Relaxed structures from a DFT study of these cases:
- Al vacancy in CuAl (C2/m)
- Cu vacancy in CuAl (C2/m)
- Cu on Al's site in CuAl (C2/m)
- interstitial Cu in CuAl (C2/m)
- interstitial Al in CuAl (C2/m)
- Al on Cu's site in CuAl (C2/m)

They can include metastable forms and reference structures, such as a clean host or a free molecule. Learned potentials proposed many of the starting structures, and made any amorphous part.

A periodic cell (Al121Cu119), relaxed in r2SCAN:
240
Lattice="-8.0556 -12.1939 -5.623 -8.0556 12.1939 -5.623 15.8991 0 -5.6252" pbc="T T T"
Cu -2.362 0 -15.579
Al -2.165 -2.03 -14.051
Al -0.133 0 -14.132
Al 3.806 0 -14.058
Al -2.165 2.03 -14.051
Al 1.792 -2.058 -13.839
Al -4.187 0 -13.836
Al 1.792 2.058 -13.839
Cu 5.698 -8.099 -12.614
Cu -0.289 -6.103 -12.592
Cu 5.698 -4.06 -12.598
Cu -0.294 -2.042 -12.576
Cu -6.282 0 -12.595
Cu 5.694 0 -12.598
Cu -0.294 2.042 -12.576
Cu 5.698 4.06 -12.598
Cu -0.289 6.103 -12.592
Cu 5.698 8.099 -12.614
Cu 4.052 -6.095 -12.527
Cu -1.94 -4.066 -12.529
Cu -7.932 -2.03 -12.531
Cu 4.043 -2.032 -12.538
Cu -1.96 0 -12.494
Cu -7.932 2.03 -12.531
Cu 4.043 2.032 -12.538
Cu -1.94 4.066 -12.529
Cu 4.052 6.095 -12.527
Al 6.307 -10.08 -11.268
Al 0.41 -8.133 -11.271
Al 6.393 -6.087 -11.267
Al 0.405 -4.07 -11.265
Al -5.59 -2.031 -11.271
Al 6.39 -2.03 -11.275
Al -11.586 0 -11.273
Al -5.59 2.031 -11.271
Al 6.39 2.03 -11.275
Al 0.405 4.07 -11.265
Al 6.393 6.087 -11.267
Al 0.41 8.133 -11.271
Al 6.307 10.08 -11.268
Al 3.316 -8.13 -11.219
Al -2.682 -6.099 -11.219
Cu 1.857 -6.099 -11.244
Cu -4.136 -4.065 -11.245
Al 3.307 -4.065 -11.222
Cu -10.133 -2.03 -11.247
Al -2.69 -2.036 -11.208
Cu 1.855 -2.034 -11.242
Al -8.675 0 -11.222
Cu -4.142 0 -11.234
Al 0.402 0 -11.242
Al 3.308 0 -11.221
Cu -10.133 2.03 -11.247
Al -2.69 2.036 -11.208
Cu 1.855 2.034 -11.242
Cu -4.136 4.065 -11.245
Al 3.307 4.065 -11.222
Al -2.682 6.099 -11.219
Cu 1.857 6.099 -11.244
Al 3.316 8.13 -11.219
Cu -0.339 -6.102 -9.961
Cu -6.332 -4.06 -9.966
Cu 5.648 -4.06 -9.961
Cu -0.342 -2.037 -9.952
Cu -6.335 0 -9.959
Cu 5.651 0 -9.963
Cu -0.342 2.037 -9.952
Cu -6.332 4.06 -9.966
Cu 5.648 4.06 -9.961
Cu -0.339 6.102 -9.961
Cu 4.005 -10.166 -9.886
Cu -1.985 -8.133 -9.898
Cu 5.648 -8.102 -9.937
Cu 4.001 -6.093 -9.892
Cu -1.988 -4.068 -9.896
Cu -12.315 -2.03 -9.945
Cu -7.981 -2.031 -9.897
Cu 4.003 -2.032 -9.901
Cu -14.01 0 -9.891
Cu -1.992 0 -9.886
Cu -12.315 2.03 -9.945
Cu -7.981 2.031 -9.897
Cu 4.003 2.032 -9.901
Cu -1.988 4.068 -9.896
Cu 4.001 6.093 -9.892
Cu -1.985 8.133 -9.898
Cu 5.648 8.102 -9.937
Cu 4.005 10.166 -9.886
Al -4.074 -8.129 -8.659
Al -10.068 -6.088 -8.657
Al -4.078 -4.062 -8.651
Al 7.901 -4.062 -8.651
Al 1.915 -2.034 -8.653
Al 7.903 0 -8.654
Al 1.915 2.034 -8.653
Al -4.078 4.062 -8.651
Al 7.901 4.062 -8.651
Al -10.068 6.088 -8.657
Al -4.074 8.129 -8.659
Al 1.911 -10.165 -8.648
Al 7.898 -8.113 -8.642
Al 1.911 -6.099 -8.65
Al -10.066 -2.028 -8.647
Al -4.081 0 -8.644
Al -10.066 2.028 -8.647
Al 1.911 6.099 -8.65
Al 7.898 8.113 -8.642
Al 1.911 10.165 -8.648
Al -0.106 -8.133 -8.436
Al -6.092 -6.085 -8.446
Al 5.88 -6.085 -8.425
Al -12.077 -4.072 -8.434
Al -0.106 -4.07 -8.436
Al 11.865 -4.072 -8.437
Al -6.098 -2.031 -8.435
Al 5.885 -2.031 -8.437
Al -0.106 0 -8.436
Al -6.098 2.031 -8.435
Al 5.885 2.031 -8.437
Al -12.077 4.072 -8.434
Al -0.106 4.07 -8.436
Al 11.865 4.072 -8.437
Al -6.092 6.085 -8.446
Al 5.88 6.085 -8.425
Al -0.106 8.133 -8.436
Al -2.123 -10.165 -8.223
Al -8.11 -8.113 -8.229
Al 3.862 -8.129 -8.212
Al -2.123 -6.099 -8.221
Al 9.856 -6.088 -8.214
Al -8.113 -4.062 -8.22
Al 3.865 -4.062 -8.22
Al -2.127 -2.034 -8.218
Al 9.854 -2.028 -8.224
Al -8.115 0 -8.217
Al 3.869 0 -8.227
Al -2.127 2.034 -8.218
Al 9.854 2.028 -8.224
Al -8.113 4.062 -8.22
Al 3.865 4.062 -8.22
Al -2.123 6.099 -8.221
Al 9.856 6.088 -8.214
Al -8.11 8.113 -8.229
Al 3.862 8.129 -8.212
Al -2.123 10.165 -8.223
Cu -4.217 -10.166 -6.985
Cu 1.773 -8.133 -6.973
Cu -4.213 -6.093 -6.979
Cu 1.776 -4.068 -6.975
Cu -4.216 -2.032 -6.971
Cu 7.769 -2.031 -6.974
Cu 1.78 0 -6.985
Cu 13.797 0 -6.98
Cu -4.216 2.032 -6.971
Cu 7.769 2.031 -6.974
Cu 1.776 4.068 -6.975
Cu -4.213 6.093 -6.979
Cu 1.773 8.133 -6.973
Cu -4.217 10.166 -6.985
Cu -5.86 -8.102 -6.934
Cu 0.127 -6.102 -6.911
Cu -5.861 -4.06 -6.91
Cu 6.12 -4.06 -6.906
Cu 0.13 -2.037 -6.919
Cu 12.103 -2.03 -6.926
Cu -5.863 0 -6.908
Cu 6.123 0 -6.912
Cu 0.13 2.037 -6.919
Cu 12.103 2.03 -6.926
Cu -5.861 4.06 -6.91
Cu 6.12 4.06 -6.906
Cu 0.127 6.102 -6.911
Cu -5.86 8.102 -6.934
Al -3.528 -8.13 -5.652
Al 2.47 -6.099 -5.652
Al 2.477 -2.036 -5.663
Al 2.477 2.036 -5.663
Al 2.47 6.099 -5.652
Al -3.528 8.13 -5.652
Al -6.519 -10.08 -5.603
Cu -8.056 -8.121 -5.623
Al -0.623 -8.133 -5.601
Al -6.605 -6.087 -5.604
Cu -2.07 -6.099 -5.627
Cu -8.056 -4.059 -5.623
Al -3.52 -4.065 -5.649
Al -0.617 -4.07 -5.606
Cu 3.923 -4.065 -5.626
Al -6.603 -2.03 -5.597
Cu -2.067 -2.034 -5.629
Al 5.378 -2.031 -5.6
Cu 9.921 -2.03 -5.624
Cu -8.056 0 -5.623
Al -3.52 0 -5.65
Al -0.615 0 -5.629
Cu 3.93 0 -5.637
Al 8.463 0 -5.65
Al 11.374 0 -5.598
Al -6.603 2.03 -5.597
Cu -2.067 2.034 -5.629
Al 5.378 2.031 -5.6
Cu 9.921 2.03 -5.624
Cu -8.056 4.059 -5.623
Al -3.52 4.065 -5.649
Al -0.617 4.07 -5.606
Cu 3.923 4.065 -5.626
Al -6.605 6.087 -5.604
Cu -2.07 6.099 -5.627
Cu -8.056 8.121 -5.623
Al -0.623 8.133 -5.601
Al -6.519 10.08 -5.603
Cu 1.747 0 -4.377
Cu -5.91 -8.099 -4.257
Cu -4.264 -6.095 -4.344
Cu 0.077 -6.103 -4.28
Cu -5.91 -4.06 -4.274
Cu 1.728 -4.066 -4.342
Cu -4.255 -2.032 -4.333
Cu 0.082 -2.042 -4.295
Cu 7.72 -2.03 -4.341
Cu -5.906 0 -4.273
Cu 6.07 0 -4.276
Cu -4.255 2.032 -4.333
Cu 0.082 2.042 -4.295
Cu 7.72 2.03 -4.341
Cu -5.91 4.06 -4.274
Cu 1.728 4.066 -4.342
Cu -4.264 6.095 -4.344
Cu 0.077 6.103 -4.28
Cu -5.91 8.099 -4.257
Al -2.004 -2.058 -3.032
Al 3.975 0 -3.035
Al -2.004 2.058 -3.032
Al 1.953 -2.03 -2.82
Al -4.018 0 -2.814
Al 7.95 0 -2.813
Al 1.953 2.03 -2.82
Al -0.079 0 -2.739
Cu 2.149 0 -1.292
Al 0 0 0

A periodic cell (Al121Cu119), relaxed in r2SCAN:
240
Lattice="-8.0556 -12.1939 -5.623 -8.0556 12.1939 -5.623 15.8991 0 -5.6252" pbc="T T T"
Cu -0.204 0 -16.863
Cu -2.404 0 -15.577
Al -0.151 0 -14.271
Al -2.173 -2.033 -14.057
Al -8.167 0 -14.052
Al -2.173 2.033 -14.057
Al 1.799 -2.034 -13.843
Al -4.191 0 -13.843
Al 1.799 2.034 -13.843
Cu 5.697 -8.134 -12.602
Cu -0.292 -6.096 -12.6
Cu 5.697 -4.069 -12.603
Cu -0.29 -2.032 -12.597
Cu -6.282 0 -12.597
Cu 5.705 0 -12.596
Cu -0.29 2.032 -12.597
Cu 5.697 4.069 -12.603
Cu -0.292 6.096 -12.6
Cu 5.697 8.134 -12.602
Cu 4.047 -6.1 -12.536
Cu -1.938 -4.064 -12.532
Cu -7.93 -2.034 -12.532
Cu 4.052 -2.032 -12.534
Cu -1.936 0 -12.536
Cu -7.93 2.034 -12.532
Cu 4.052 2.032 -12.534
Cu -1.938 4.064 -12.532
Cu 4.047 6.1 -12.536
Al 6.399 -10.161 -11.262
Al 0.4 -8.128 -11.271
Al 6.378 -6.109 -11.274
Cu -4.132 -4.066 -11.251
Al 0.405 -4.064 -11.274
Cu 7.826 -4.102 -11.251
Al -5.582 -2.035 -11.287
Al 6.38 -2.039 -11.266
Al -11.576 0 -11.269
Cu -4.13 0 -11.257
Al 0.406 0 -11.274
Al -5.582 2.035 -11.287
Al 6.38 2.039 -11.266
Cu -4.132 4.066 -11.251
Al 0.405 4.064 -11.274
Cu 7.826 4.102 -11.251
Al 6.378 6.109 -11.274
Al 0.4 8.128 -11.271
Al 6.399 10.161 -11.262
Al 3.303 -8.128 -11.225
Al -2.682 -6.097 -11.222
Cu 1.854 -6.097 -11.249
Al 3.308 -4.066 -11.224
Cu -10.123 -2.032 -11.243
Al -2.679 -2.032 -11.223
Cu 1.858 -2.033 -11.248
Al -8.673 0 -11.224
Al 3.308 0 -11.224
Cu 7.86 0 -11.224
Cu -10.123 2.032 -11.243
Al -2.679 2.032 -11.223
Cu 1.858 2.033 -11.248
Al 3.308 4.066 -11.224
Al -2.682 6.097 -11.222
Cu 1.854 6.097 -11.249
Al 3.303 8.128 -11.225
Cu 5.645 -8.132 -9.963
Cu -0.341 -6.096 -9.964
Cu -6.328 -4.071 -9.969
Cu 5.642 -4.068 -9.962
Cu -12.317 -2.033 -9.958
Cu -0.337 -2.032 -9.963
Cu -6.328 0 -9.972
Cu 5.654 0 -9.961
Cu -12.317 2.033 -9.958
Cu -0.337 2.032 -9.963
Cu -6.328 4.071 -9.969
Cu 5.642 4.068 -9.962
Cu -0.341 6.096 -9.964
Cu 5.645 8.132 -9.963
Cu 4 -10.162 -9.894
Cu -1.989 -8.128 -9.895
Cu 3.998 -6.099 -9.898
Cu -1.984 -4.064 -9.9
Cu -7.977 -2.033 -9.9
Cu 4.001 -2.031 -9.897
Cu -13.962 0 -9.892
Cu -1.98 0 -9.905
Cu -7.977 2.033 -9.9
Cu 4.001 2.031 -9.897
Cu -1.984 4.064 -9.9
Cu 3.998 6.099 -9.898
Cu -1.989 8.128 -9.895
Cu 4 10.162 -9.894
Al -4.078 -8.133 -8.65
Al 7.899 -8.129 -8.652
Al -10.067 -6.098 -8.652
Al 1.91 -6.098 -8.653
Al -4.069 -4.076 -8.661
Al 7.888 -4.074 -8.656
Al 1.912 -2.033 -8.652
Al -4.071 0 -8.674
Al 1.912 2.033 -8.652
Al -4.069 4.076 -8.661
Al 7.888 4.074 -8.656
Al -10.067 6.098 -8.652
Al 1.91 6.098 -8.653
Al -4.078 8.133 -8.65
Al 7.899 8.129 -8.652
Al 1.91 -10.161 -8.646
Al -10.064 -2.033 -8.648
Al 7.853 0 -8.579
Al -10.064 2.033 -8.648
Al 1.91 10.161 -8.646
Al -6.067 -2.041 -8.478
Al -6.067 2.041 -8.478
Al -0.107 -8.128 -8.436
Al -6.093 -6.109 -8.443
Al 5.879 -6.1 -8.435
Al -12.084 -4.067 -8.434
Al -0.105 -4.065 -8.437
Al 5.867 -2.037 -8.423
Al -12.081 0 -8.432
Al -0.102 0 -8.439
Al 5.867 2.037 -8.423
Al -12.084 4.067 -8.434
Al -0.105 4.065 -8.437
Al -6.093 6.109 -8.443
Al 5.879 6.1 -8.435
Al -0.107 8.128 -8.436
Al -2.126 -10.16 -8.214
Al -8.108 -8.124 -8.216
Al 3.864 -8.129 -8.221
Al -2.12 -6.1 -8.22
Al 9.853 -6.092 -8.221
Al -8.111 -4.063 -8.226
Al 3.863 -4.068 -8.22
Al 9.86 -2.092 -8.167
Al -2.12 -2.033 -8.222
Al -8.111 0 -8.23
Al 3.862 0 -8.221
Al -2.12 2.033 -8.222
Al 9.86 2.092 -8.167
Al -8.111 4.063 -8.226
Al 3.863 4.068 -8.22
Al -2.12 6.1 -8.22
Al 9.853 6.092 -8.221
Al -8.108 8.124 -8.216
Al 3.864 8.129 -8.221
Al -2.126 10.16 -8.214
Cu -4.214 -10.162 -6.97
Cu 1.775 -8.127 -6.975
Cu -4.21 -6.103 -6.978
Cu 1.776 -4.065 -6.976
Cu -4.214 -2.035 -6.98
Cu 7.756 -2.031 -6.965
Cu 1.774 0 -6.975
Cu 13.781 0 -6.952
Cu -4.214 2.035 -6.98
Cu 7.756 2.031 -6.965
Cu 1.776 4.065 -6.976
Cu -4.21 6.103 -6.978
Cu 1.775 8.127 -6.975
Cu -4.214 10.162 -6.97
Cu -5.859 -8.132 -6.905
Cu 0.129 -6.096 -6.91
Cu -5.854 -4.098 -6.937
Cu 6.115 -4.065 -6.905
Cu 0.13 -2.035 -6.912
Cu 12.112 -2.032 -6.897
Cu -5.861 0 -6.935
Cu 6.093 0 -6.879
Cu 0.13 2.035 -6.912
Cu 12.112 2.032 -6.897
Cu -5.854 4.098 -6.937
Cu 6.115 4.065 -6.905
Cu 0.129 6.096 -6.91
Cu -5.859 8.132 -6.905
Al 2.47 -6.095 -5.653
Al -6.664 -2.117 -5.738
Al -3.422 0 -5.719
Al -6.664 2.117 -5.738
Al 2.47 6.095 -5.653
Al -6.599 -10.162 -5.595
Cu -8.056 -8.134 -5.623
Al -3.52 -8.13 -5.647
Al -0.616 -8.129 -5.6
Al -6.603 -6.105 -5.598
Cu -2.068 -6.099 -5.624
Al -3.523 -4.066 -5.648
Al -0.615 -4.067 -5.601
Cu 3.92 -4.065 -5.623
Cu -2.065 -2.045 -5.621
Al 2.466 -2.032 -5.649
Al 5.365 -2.036 -5.584
Cu 9.907 -2.034 -5.605
Al -0.593 0 -5.601
Cu 3.913 0 -5.616
Al 8.455 0 -5.629
Al 11.357 0 -5.591
Cu -2.065 2.045 -5.621
Al 2.466 2.032 -5.649
Al 5.365 2.036 -5.584
Cu 9.907 2.034 -5.605
Al -3.523 4.066 -5.648
Al -0.615 4.067 -5.601
Cu 3.92 4.065 -5.623
Al -6.603 6.105 -5.598
Cu -2.068 6.099 -5.624
Cu -8.056 8.134 -5.623
Al -3.52 8.13 -5.647
Al -0.616 8.129 -5.6
Al -6.599 10.162 -5.595
Al -5.904 0 -4.376
Cu -5.91 -8.127 -4.27
Cu -4.265 -6.093 -4.341
Cu 0.077 -6.094 -4.276
Cu -5.918 -4.05 -4.279
Cu 1.723 -4.061 -4.344
Cu -4.296 -1.998 -4.349
Cu 0.077 -2.034 -4.271
Cu 7.711 -2.033 -4.332
Cu 1.728 0 -4.334
Cu 6.063 0 -4.264
Cu -4.296 1.998 -4.349
Cu 0.077 2.034 -4.271
Cu 7.711 2.033 -4.332
Cu -5.918 4.05 -4.279
Cu 1.723 4.061 -4.344
Cu -4.265 6.093 -4.341
Cu 0.077 6.094 -4.276
Cu -5.91 8.127 -4.27
Al -2.006 -2.045 -3.023
Al 3.976 0 -3.021
Al -2.006 2.045 -3.023
Al -4.023 -4.064 -2.822
Al 1.96 -2.033 -2.81
Al -3.951 0 -2.785
Al 1.96 2.033 -2.81
Al -4.023 4.064 -2.822
Al -0.051 0 -2.595
Cu 2.197 0 -1.283

A periodic cell (Al121Cu119), relaxed in r2SCAN:
240
Lattice="-8.0556 -12.1939 -5.623 -8.0556 12.1939 -5.623 15.8991 0 -5.6252" pbc="T T T"
Cu -2.421 -0.002 -15.595
Al -0.162 -0.009 -14.279
Al -2.168 2.032 -14.058
Al -2.187 -2.032 -14.039
Al 1.799 -2.032 -13.842
Al -4.187 0.011 -13.821
Al 1.798 2.03 -13.845
Cu 5.697 -8.132 -12.599
Cu -0.291 -6.091 -12.601
Cu 5.696 -4.066 -12.599
Cu -0.291 -2.032 -12.597
Cu -6.285 0.001 -12.59
Cu 5.696 0.002 -12.599
Cu -0.291 2.026 -12.601
Cu 5.697 4.068 -12.599
Cu -0.293 6.093 -12.6
Cu 5.687 8.172 -12.603
Cu 4.051 -6.098 -12.534
Cu -1.938 -4.064 -12.527
Cu -7.933 -2.032 -12.524
Cu 4.051 -2.032 -12.535
Cu -1.938 0 -12.527
Cu -7.929 2.033 -12.532
Cu 4.051 2.034 -12.534
Cu -1.939 4.064 -12.53
Cu 4.049 6.106 -12.518
Al 6.39 -10.163 -11.278
Al 0.39 -8.116 -11.271
Al 6.391 -6.097 -11.272
Al 0.403 -4.061 -11.273
Al -5.589 -2.032 -11.269
Al 6.39 -2.032 -11.275
Al -11.576 0 -11.271
Al 0.403 -0.003 -11.273
Al -5.588 2.034 -11.27
Al 6.391 2.033 -11.272
Al 0.39 4.051 -11.271
Al 6.39 6.098 -11.278
Al 0.391 8.122 -11.27
Al 3.305 -8.118 -11.224
Al -2.684 -6.098 -11.222
Cu 1.853 -6.088 -11.248
Cu -4.137 -4.066 -11.242
Al 3.31 -4.063 -11.224
Cu -10.125 -2.032 -11.244
Al -2.684 -2.032 -11.213
Cu 1.857 -2.032 -11.248
Al -8.674 0 -11.219
Cu -4.137 0.001 -11.242
Al 3.31 -0.002 -11.224
Cu -10.123 2.032 -11.247
Al -2.684 2.033 -11.222
Cu 1.853 2.023 -11.248
Cu -4.134 4.065 -11.246
Al 3.305 4.053 -11.224
Al -2.68 6.096 -11.221
Cu 1.837 6.059 -11.244
Al 6.519 10.162 -11.186
Al 3.239 8.048 -11.111
Cu 5.649 -8.127 -9.963
Cu -0.342 -6.093 -9.961
Cu -6.332 -4.066 -9.959
Cu 5.65 -4.065 -9.964
Cu -12.316 -2.032 -9.957
Cu -0.337 -2.032 -9.962
Cu -6.332 0.002 -9.959
Cu 5.65 0 -9.964
Cu -12.318 2.032 -9.961
Cu -0.342 2.028 -9.961
Cu -6.331 4.067 -9.963
Cu 5.649 4.062 -9.963
Cu -0.345 6.091 -9.957
Cu 5.635 8.131 -9.972
Cu 4.001 -10.128 -9.876
Cu -1.99 -8.127 -9.895
Cu 4 -6.092 -9.896
Cu -1.987 -4.066 -9.898
Cu -7.979 -2.032 -9.895
Cu 4.004 -2.032 -9.898
Cu -13.964 0.002 -9.893
Cu -1.987 0.001 -9.898
Cu -7.977 2.033 -9.897
Cu 4 2.028 -9.896
Cu -1.99 4.063 -9.895
Cu 4.001 6.063 -9.876
Cu -1.986 8.13 -9.896
Cu 3.984 10.162 -9.881
Al -4.078 -8.129 -8.652
Al 7.898 -8.133 -8.653
Al -10.066 -6.098 -8.651
Al 1.91 -6.097 -8.652
Al -4.078 -4.068 -8.653
Al 7.894 -4.082 -8.656
Al 1.916 -2.032 -8.655
Al -4.078 0.003 -8.653
Al 7.894 0.018 -8.656
Al -10.066 2.033 -8.651
Al 1.91 2.032 -8.652
Al -4.078 4.065 -8.652
Al 7.898 4.068 -8.653
Al -4.075 8.13 -8.652
Al 7.894 8.138 -8.656
Al 1.907 -10.156 -8.645
Al -10.066 -2.032 -8.648
Al -10.067 6.084 -8.646
Al 1.907 6.091 -8.645
Al 1.901 10.162 -8.634
Al -0.11 -8.125 -8.432
Al -6.096 -6.099 -8.437
Al 5.88 -6.098 -8.435
Al -12.082 -4.066 -8.434
Al -0.104 -4.065 -8.437
Al -6.095 -2.032 -8.44
Al 5.889 -2.032 -8.438
Al -12.082 0.001 -8.434
Al -0.104 0 -8.437
Al -6.096 2.034 -8.437
Al 5.88 2.034 -8.435
Al -12.084 4.067 -8.435
Al -0.11 4.06 -8.432
Al -6.091 6.095 -8.439
Al 5.888 6.097 -8.435
Al -0.108 8.131 -8.433
Al -0.108 12.193 -8.433
Al 9.814 -2.032 -8.286
Al -2.125 -10.161 -8.219
Al -8.11 -8.127 -8.217
Al 3.866 -8.121 -8.214
Al -2.123 -6.096 -8.219
Al 9.853 -6.109 -8.223
Al -8.114 -4.065 -8.22
Al 3.867 -4.063 -8.222
Al -2.126 -2.032 -8.232
Al -8.114 0 -8.22
Al 3.867 -0.002 -8.222
Al -2.123 2.031 -8.219
Al 9.853 2.044 -8.223
Al -8.11 4.063 -8.217
Al 3.866 4.057 -8.214
Al -2.125 6.097 -8.219
Al 9.854 6.099 -8.222
Al -8.107 8.123 -8.224
Al 3.869 8.119 -8.198
Al -2.122 10.162 -8.22
Cu -4.213 -10.163 -6.975
Cu 1.773 -8.126 -6.972
Cu -4.213 -6.101 -6.979
Cu 1.779 -4.065 -6.976
Cu -4.216 -2.032 -6.978
Cu 7.772 -2.032 -6.974
Cu 1.779 0 -6.976
Cu 13.743 -0.043 -6.98
Cu -4.213 2.037 -6.979
Cu 7.763 2.037 -6.977
Cu 1.773 4.061 -6.972
Cu -4.213 6.098 -6.975
Cu 1.771 8.128 -6.967
Cu -4.21 10.162 -6.975
Cu -5.86 -8.13 -6.908
Cu 0.129 -6.095 -6.906
Cu -5.861 -4.067 -6.913
Cu 6.121 -4.063 -6.909
Cu 0.135 -2.032 -6.922
Cu -5.861 0.002 -6.913
Cu 6.121 -0.002 -6.909
Cu 0.129 2.031 -6.906
Cu 12.105 2.024 -6.895
Cu -5.86 4.065 -6.908
Cu 6.116 4.065 -6.907
Cu 0.127 6.097 -6.909
Cu -5.858 8.126 -6.913
Al 12.136 -2.032 -6.807
Al -3.517 -8.133 -5.651
Al 2.472 -6.096 -5.65
Al -3.517 -4.067 -5.672
Cu -2.06 -2.032 -5.657
Al 2.477 -2.032 -5.655
Cu 9.931 -2.032 -5.651
Al -3.517 0.002 -5.672
Al 2.472 2.031 -5.65
Al -3.517 4.068 -5.651
Cu -8.047 -12.177 -5.63
Al -6.599 -10.157 -5.6
Cu -8.056 -8.129 -5.623
Al -0.615 -8.129 -5.597
Al -6.606 -6.098 -5.603
Cu -2.067 -6.097 -5.623
Cu -8.056 -4.064 -5.627
Al -0.612 -4.065 -5.604
Cu 3.927 -4.065 -5.626
Al -6.604 -2.032 -5.617
Al 5.375 -2.032 -5.598
Cu -8.056 0 -5.627
Al -0.612 0 -5.604
Cu 3.927 0 -5.626
Al 8.447 0.008 -5.647
Al -6.606 2.034 -5.603
Cu -2.067 2.032 -5.623
Al 5.376 2.033 -5.598
Cu 9.893 2.07 -5.621
Cu -8.056 4.064 -5.623
Al -0.615 4.064 -5.597
Cu 3.921 4.065 -5.623
Al -6.599 6.092 -5.6
Cu -2.067 6.097 -5.624
Al 2.468 6.095 -5.647
Cu -8.047 8.112 -5.63
Al -3.52 8.129 -5.648
Al -0.618 8.129 -5.596
Al -6.572 10.162 -5.603
Al 11.294 0.081 -5.488
Cu -4.266 -6.105 -4.355
Cu -4.266 2.041 -4.355
Cu -5.911 -8.13 -4.272
Cu 0.077 -6.094 -4.27
Cu -5.913 -4.064 -4.277
Cu 1.733 -4.066 -4.342
Cu -4.248 -2.032 -4.342
Cu 0.108 -2.032 -4.3
Cu 7.72 -2.032 -4.341
Cu -5.913 0 -4.277
Cu 1.733 0.002 -4.342
Cu 6.069 0 -4.273
Cu 0.077 2.03 -4.27
Cu 7.71 2.038 -4.334
Cu -5.911 4.066 -4.272
Cu 1.724 4.062 -4.341
Cu -4.262 6.097 -4.338
Cu 0.079 6.097 -4.274
Cu -5.909 8.127 -4.27
Al -1.975 -2.032 -3.106
Al 3.981 0 -3.029
Al -2.011 2.046 -3.023
Al -4.021 -4.104 -2.845
Al 1.967 -2.032 -2.815
Al -4.021 0.039 -2.845
Al 1.965 2.034 -2.816
Al -4.028 4.062 -2.812
Al -0.052 0.007 -2.601
Cu 2.197 0.003 -1.29
